Relaxed point defects in In7AlSb8 (F-43m)

Each is one defect in a periodic cell, named by the atoms that it adds and removes. Nearby atoms may have rearranged, and its site needn't be the most stable one. Unless it was free, the lattice is the bulk crystal's, which may come from another functional.

One interstitial Cd atom (Al8CdIn56Sb64, charge +2), relaxed in r2SCAN+rVV10:
129
Lattice="-12.9466 0 12.9466 0 12.9466 12.9466 -12.9466 12.9466 0" pbc="T T T"
Sb -1.615 1.615 1.616
Sb -4.849 4.852 1.606
Sb -8.084 8.087 1.603
Sb -11.326 11.323 1.603
In -6.463 3.234 3.227
In -12.956 9.727 3.23
In -9.729 12.953 3.231
Sb -4.845 1.614 4.844
Sb -1.607 4.851 4.847
Sb -11.305 8.1 4.812
Sb -8.102 11.303 4.813
Sb -8.016 4.904 4.9
Sb -4.896 8.025 4.897
Sb -14.502 11.388 4.903
Sb -11.383 14.509 4.9
In -9.674 3.23 6.448
In -6.461 -0.002 6.46
In -3.228 3.234 6.462
Al -6.468 6.478 6.465
In -16.172 9.724 6.452
In -9.705 9.704 6.481
Al -12.942 12.95 6.466
In -9.723 16.176 6.457
In -12.833 6.559 6.557
In -6.567 12.826 6.567
Sb -4.902 4.906 8.013
Sb -8.032 8.034 8.03
Sb -11.378 11.381 8.022
Sb -14.508 14.511 8.023
Sb -8.084 1.603 8.085
Sb -11.304 4.815 8.096
Sb -14.581 8.093 8.091
Sb -1.602 8.087 8.085
Sb -17.8 11.322 8.081
Sb -4.813 11.304 8.102
Sb -8.095 14.582 8.095
Sb -11.323 17.801 8.085
In -12.953 3.234 9.727
In -6.446 3.231 9.674
In -16.173 6.452 9.72
In -9.702 6.485 9.7
In -3.226 6.451 9.677
In -12.917 9.701 9.693
In -6.482 9.704 9.703
In -9.699 12.92 9.697
In -16.176 12.955 9.68
In -3.23 12.954 9.731
In -12.954 16.179 9.685
In -6.454 16.177 9.722
Sb -11.32 1.606 11.32
Sb -8.099 4.815 11.3
Sb -17.796 8.087 11.316
Sb -4.814 8.101 11.303
Sb -14.586 11.301 11.297
Sb -1.603 11.321 11.325
Sb -11.301 14.586 11.3
Sb -8.085 17.8 11.321
Sb -14.502 4.906 11.388
Sb -11.372 8.033 11.371
Sb -20.978 11.376 11.375
Sb -8.025 11.378 11.375
Sb -17.864 14.491 11.355
Sb -4.9 14.509 11.384
Sb -14.484 17.873 11.361
Sb -11.369 20.986 11.37
In -6.561 6.56 12.83
In -12.827 12.826 12.826
In -16.171 16.179 12.843
In -12.946 0.004 12.945
Al -12.94 6.48 12.937
In -9.695 9.701 12.919
Al -19.426 12.947 12.932
Al -6.47 12.949 12.939
Al -12.936 19.436 12.932
In -9.728 3.235 12.953
In -16.177 9.687 12.952
In -3.231 9.728 12.956
In -9.686 16.18 12.953
Sb -11.389 4.908 14.499
Sb -14.508 8.027 14.507
Sb -17.871 11.367 14.479
Sb -4.905 11.391 14.5
Sb -21.002 14.493 14.491
Sb -14.492 14.501 14.493
Sb -8.025 14.51 14.507
Sb -17.85 17.844 14.51
Sb -11.364 17.874 14.48
Sb -14.496 20.996 14.494
Sb -8.092 8.093 14.58
Sb -11.299 11.302 14.586
In -16.175 6.465 16.175
In -9.722 6.452 16.172
In -19.394 9.684 16.171
In -12.952 9.686 16.176
In -6.45 9.725 16.171
In -16.171 12.844 16.171
In -9.68 12.954 16.177
Cd -16.171 16.145 16.167
In -25.882 16.18 16.174
In -19.515 16.178 16.188
In -12.841 16.178 16.17
In -9.678 19.397 16.171
In -16.182 19.505 16.181
In -16.177 25.883 16.176
Sb -11.317 8.087 17.796
Sb -8.081 11.32 17.799
Sb -17.85 14.504 17.85
Sb -14.512 17.841 17.845
Sb -14.481 11.364 17.87
Sb -11.355 14.489 17.865
Sb -20.997 17.873 17.874
Sb -17.867 20.998 17.867
In -12.938 6.468 19.408
In -16.172 9.683 19.396
Al -12.935 12.946 19.424
Al -19.429 19.437 19.426
In -22.652 22.655 19.419
In -16.187 16.179 19.514
Sb -11.375 11.378 20.975
Sb -14.492 14.492 21.002
Sb -17.875 17.875 20.992
Sb -20.99 20.99 20.989
In -25.874 22.655 22.648
In -22.65 25.876 22.65
In -22.652 19.421 22.652
In -19.419 22.655 22.652
In -16.175 16.18 25.885
In -19.409 19.416 25.884
In -22.648 22.655 25.878

One interstitial Cd atom (Al8CdIn56Sb64), relaxed in r2SCAN+rVV10:
129
Lattice="-12.9466 0 12.9466 0 12.9466 12.9466 -12.9466 12.9466 0" pbc="T T T"
In -0.009 0.006 0.011
In -6.471 6.465 0.007
Sb -1.629 1.611 1.635
Sb -4.861 4.843 1.627
Sb -8.095 8.08 1.622
Sb -11.337 11.326 1.62
In -3.241 6.465 3.249
In -12.956 9.709 3.25
In -6.471 9.709 3.237
In -12.938 16.177 3.242
In -9.713 12.936 3.25
Sb -4.852 1.614 4.855
Sb -1.621 4.84 4.866
Sb -8.036 4.913 4.917
Sb -4.908 8.041 4.909
Sb -11.327 8.087 4.855
Sb -8.089 11.32 4.868
Sb -14.507 11.382 4.923
Sb -11.376 14.511 4.914
In -6.471 0.004 6.475
In -9.711 3.24 6.469
Al -6.481 6.49 6.478
In -0.005 6.468 6.474
In -16.177 9.701 6.474
In -9.719 9.708 6.489
In -3.238 9.708 6.477
Al -12.952 12.961 6.478
In -16.192 16.178 6.494
In -9.705 16.178 6.482
Sb -4.919 4.915 8.033
Sb -11.394 11.383 8.034
Sb -8.091 1.62 8.093
Sb -11.335 4.854 8.091
Sb -8.05 8.038 8.051
Sb -14.565 8.082 8.102
Sb -1.625 8.077 8.098
Sb -17.804 11.324 8.089
Sb -4.868 11.323 8.093
Sb -14.516 14.512 8.05
Sb -8.096 14.551 8.105
Sb -11.327 17.808 8.097
In -9.719 0.008 9.717
In -12.962 3.244 9.717
In -9.715 6.468 9.718
In -12.937 9.706 9.712
In -6.486 9.706 9.721
In -0.006 9.713 9.708
In -16.177 12.934 9.715
In -9.715 12.919 9.718
In -3.248 12.938 9.718
In -19.411 16.186 9.713
In -12.949 16.182 9.717
In -6.473 16.182 9.71
In -16.187 19.393 9.721
Sb -11.338 1.626 11.34
Sb -8.09 4.851 11.336
Sb -17.802 8.08 11.33
Sb -4.854 8.087 11.33
Sb -14.559 11.319 11.34
Sb -1.624 11.326 11.344
Sb -11.327 14.56 11.329
Sb -8.097 17.808 11.327
Sb -14.515 4.91 11.396
Sb -11.382 8.034 11.387
Sb -8.035 11.379 11.396
Sb -17.826 14.53 11.372
Sb -4.911 14.512 11.382
Sb -14.519 17.836 11.393
Sb -20.898 11.479 11.47
Sb -11.474 20.912 11.473
In -22.65 9.713 12.945
In -9.71 9.704 12.947
In -16.182 16.187 12.942
In -3.237 16.176 12.947
Al -12.956 6.486 12.955
In -16.19 9.708 12.959
In -12.955 12.96 12.956
Al -6.48 12.96 12.953
Al -19.353 13.058 13.013
In -22.66 16.189 12.967
In -9.716 16.184 12.953
In -19.416 19.419 12.954
Al -13.049 19.367 13.036
In -16.195 22.652 12.964
Sb -11.395 4.912 14.514
Sb -14.524 8.037 14.527
Sb -17.856 11.38 14.517
Sb -4.923 11.382 14.509
Sb -21 14.525 14.541
Sb -8.05 14.513 14.519
Sb -11.395 17.843 14.515
Sb -14.536 20.989 14.542
Sb -8.097 8.081 14.573
Sb -11.338 11.323 14.562
Sb -14.576 14.566 14.578
Sb -17.803 17.796 14.567
In -12.954 9.707 16.191
In -16.188 12.924 16.186
In -9.711 12.933 16.185
In -19.431 16.18 16.182
In -12.937 16.187 16.182
In -6.491 16.177 16.194
In -22.651 19.39 16.192
In -16.178 19.419 16.178
In -9.719 19.397 16.184
In -19.413 22.646 16.183
In -16.189 25.863 16.191
Sb -11.328 8.079 17.803
Sb -8.084 11.321 17.81
Sb -11.371 14.528 17.833
Sb -17.796 14.565 17.796
Sb -14.566 17.794 17.803
Sb -17.82 20.982 17.827
Sb -14.522 11.375 17.853
Sb -20.976 17.827 17.852
Al -19.319 19.354 19.312
In -19.416 12.958 19.417
Al -13.019 13.048 19.354
In -16.182 16.18 19.433
In -12.954 19.418 19.414
In -22.663 22.653 19.428
Sb -11.473 11.473 20.901
Sb -20.881 20.896 20.882
Sb -14.538 14.527 21.004
Sb -17.85 17.834 20.975
In -16.189 19.393 22.652
In -22.653 19.453 22.654
Cd -22.643 22.63 22.651
In -19.426 22.652 22.664

One interstitial Cd atom (Al8CdIn56Sb64, charge +1, atomic moments summing to 0.5 μB), relaxed in r2SCAN+rVV10:
129
Lattice="-12.9466 0 12.9466 0 12.9466 12.9466 -12.9466 12.9466 0" pbc="T T T"
In -0.01 0.011 0.015
In -6.462 6.464 0.015
In -9.705 9.711 0.067
Sb -1.625 1.626 1.631
Sb -4.844 4.847 1.627
Sb -8.071 8.076 1.64
Sb -11.341 11.346 1.635
In -6.48 3.237 3.241
In -9.712 6.46 3.251
In -12.956 9.709 3.251
In -9.705 12.959 3.254
Sb -4.846 1.622 4.85
Sb -1.619 4.848 4.854
Sb -8.03 4.91 4.915
Sb -4.907 8.031 4.912
Sb -11.324 8.094 4.858
Sb -8.091 11.327 4.861
Sb -14.507 11.386 4.915
Sb -11.384 14.509 4.912
In -6.464 0.01 6.468
In -9.714 3.25 6.463
In -12.946 6.478 6.475
Al -6.48 6.483 6.481
In -0.007 6.465 6.471
In -9.71 9.712 6.487
In -3.251 9.715 6.463
Al -12.947 12.95 6.479
In -6.474 12.949 6.475
In -16.183 16.185 6.485
Sb -4.913 4.911 8.031
Sb -8.043 8.041 8.045
Sb -11.384 11.383 8.036
Sb -14.513 14.511 8.039
Sb -8.074 1.637 8.078
Sb -11.326 4.863 8.091
Sb -14.56 8.095 8.095
Sb -1.637 8.076 8.077
Sb -17.783 11.344 8.075
Sb -4.861 11.328 8.093
Sb -8.094 14.561 8.096
Sb -11.339 17.788 8.076
In -9.71 0.067 9.712
In -12.953 3.254 9.707
In -16.167 6.459 9.705
In -9.71 6.486 9.713
In -19.353 9.709 9.712
In -12.927 9.709 9.71
In -6.484 9.712 9.713
In -0.068 9.712 9.712
In -9.707 12.929 9.71
In -16.17 12.957 9.716
In -3.252 12.957 9.708
In -19.403 16.196 9.717
In -12.954 16.173 9.714
In -16.195 19.405 9.716
In -9.703 19.356 9.715
Sb -11.345 1.635 11.347
Sb -8.09 4.861 11.327
Sb -17.783 8.071 11.346
Sb -4.856 8.094 11.326
Sb -14.555 11.327 11.325
Sb -1.635 11.346 11.348
Sb -11.322 14.56 11.324
Sb -8.067 17.783 11.348
Sb -14.506 4.911 11.392
Sb -11.379 8.037 11.382
Sb -20.926 11.439 11.443
Sb -8.036 11.381 11.387
Sb -17.831 14.53 11.374
Sb -4.906 14.509 11.39
Sb -14.513 17.848 11.374
Sb -11.422 20.944 11.426
Al -12.945 6.482 12.948
In -6.474 6.477 12.947
In -9.708 9.708 12.933
In -12.945 12.949 12.946
Al -6.478 12.949 12.948
In -16.177 16.193 12.944
In -9.704 3.253 12.957
In -16.166 9.715 12.954
Al -19.356 13.028 13.012
In -9.711 16.17 12.96
Al -13.007 19.378 13.005
In -16.197 22.654 12.962
Sb -11.389 4.911 14.509
Sb -14.513 8.034 14.517
Sb -17.843 11.372 14.519
Sb -4.915 11.387 14.511
Sb -20.999 14.53 14.532
Sb -8.036 14.509 14.52
Sb -11.371 17.852 14.513
Sb -14.522 20.999 14.526
Sb -8.092 8.094 14.563
Sb -11.325 11.327 14.556
Sb -14.562 14.57 14.563
Sb -17.799 17.808 14.561
In -16.181 6.481 16.189
In -19.403 9.716 16.2
In -12.951 9.715 16.17
In -16.18 12.952 16.181
In -9.714 12.953 16.175
In -25.877 16.184 16.187
In -19.413 16.19 16.18
In -12.941 16.193 16.177
In -22.648 19.406 16.171
In -16.176 19.425 16.177
In -19.403 22.649 16.175
In -16.182 25.878 16.185
Sb -11.343 8.071 17.786
Sb -8.073 11.341 17.791
Sb -14.521 11.37 17.844
Sb -11.369 14.531 17.835
Sb -17.8 14.567 17.801
Sb -20.988 17.841 17.845
Sb -14.56 17.808 17.799
Sb -17.831 20.989 17.836
Al -19.349 19.364 19.348
In -9.711 9.707 19.36
Al -13.014 13.028 19.355
In -22.65 16.171 19.406
In -16.179 16.19 19.414
In -16.17 22.65 19.406
Sb -11.446 11.443 20.927
Sb -20.928 20.928 20.934
Sb -14.531 14.53 21.002
Sb -17.843 17.844 20.989
Cd -22.641 22.676 22.635
In -19.4 16.168 22.652
In -16.179 16.183 25.883
